Relaxed crystal structures

Sc2AlB2 (P-6m2), relaxed in r2SCAN:
{"group": "P-6m2", "cell": {"a": 3.155, "c": 8.3}, "sites": [["Sc", "2g", 0, 0, 0.2082], ["Al", "1d", "1/3", "2/3", 0.5], ["B", "1c", "1/3", "2/3", 0], ["B", "1e", "2/3", "1/3", 0]]}
